Relaxed crystal structures

Fe2Ru6AlSi3 (P4/mmm), relaxed in r2SCAN:
{"group": "P4/mmm", "cell": {"a": 2.942, "c": 17.644}, "sites": [["Al", "1a", 0, 0, 0], ["Ru", "2h", 0.5, 0.5, 0.0879], ["Si", "2g", 0, 0, 0.1657], ["Ru", "2h", 0.5, 0.5, 0.2467], ["Fe", "2g", 0, 0, 0.3335], ["Ru", "2h", 0.5, 0.5, 0.4211], ["Si", "1b", 0, 0, 0.5]]}
